Relaxed surfaces of BiSb (Pnma)

Miller indices refer to the conventional cell with roughly a = 12.6 Å, b = 4.4 Å, c = 4.9 Å. A slab's termination, or an adsorbate's site, needn't be the most stable one. Unless it was free, the lattice is the bulk crystal's, which may come from another functional.

A (100) slab (4 Bi and 4 Sb atoms), relaxed in r2SCAN+D4:
8
Lattice="4.4053 0 0 0 4.932 0 0 0 23.8264" pbc="T T F"
Bi 1.101 2.033 7.22
Sb 3.304 0.034 7.437
Sb 1.101 2.49 10.105
Bi 3.304 4.488 10.331
Bi 1.101 0.444 13.496
Sb 3.304 2.442 13.721
Sb 1.101 4.898 16.39
Bi 3.304 2.899 16.606

A (001) slab (12 Bi and 12 Sb atoms), relaxed in r2SCAN+D4:
24
Lattice="4.4053 0 0 0 12.5139 0 0 0 30.7028" pbc="T T F"
Bi 1.101 11.648 7.843
Sb 1.101 1.878 9.042
Sb 3.304 10.746 9.586
Bi 3.304 7.8 9.679
Bi 3.304 1.511 11.019
Sb 3.304 4.437 11.436
Sb 1.101 7.921 11.683
Bi 1.101 10.856 12.29
Bi 1.101 4.559 13.447
Sb 1.101 1.639 13.985
Sb 3.304 10.648 14.278
Bi 3.304 7.737 14.727
Bi 3.304 1.48 15.976
Sb 3.304 4.391 16.424
Sb 1.101 7.896 16.718
Bi 1.101 10.816 17.256
Bi 1.101 4.599 18.413
Sb 1.101 1.664 19.02
Sb 3.304 10.694 19.267
Bi 3.304 7.768 19.684
Bi 3.304 1.543 21.023
Sb 3.304 4.489 21.116
Sb 1.101 8.134 21.661
Bi 1.101 5.391 22.86
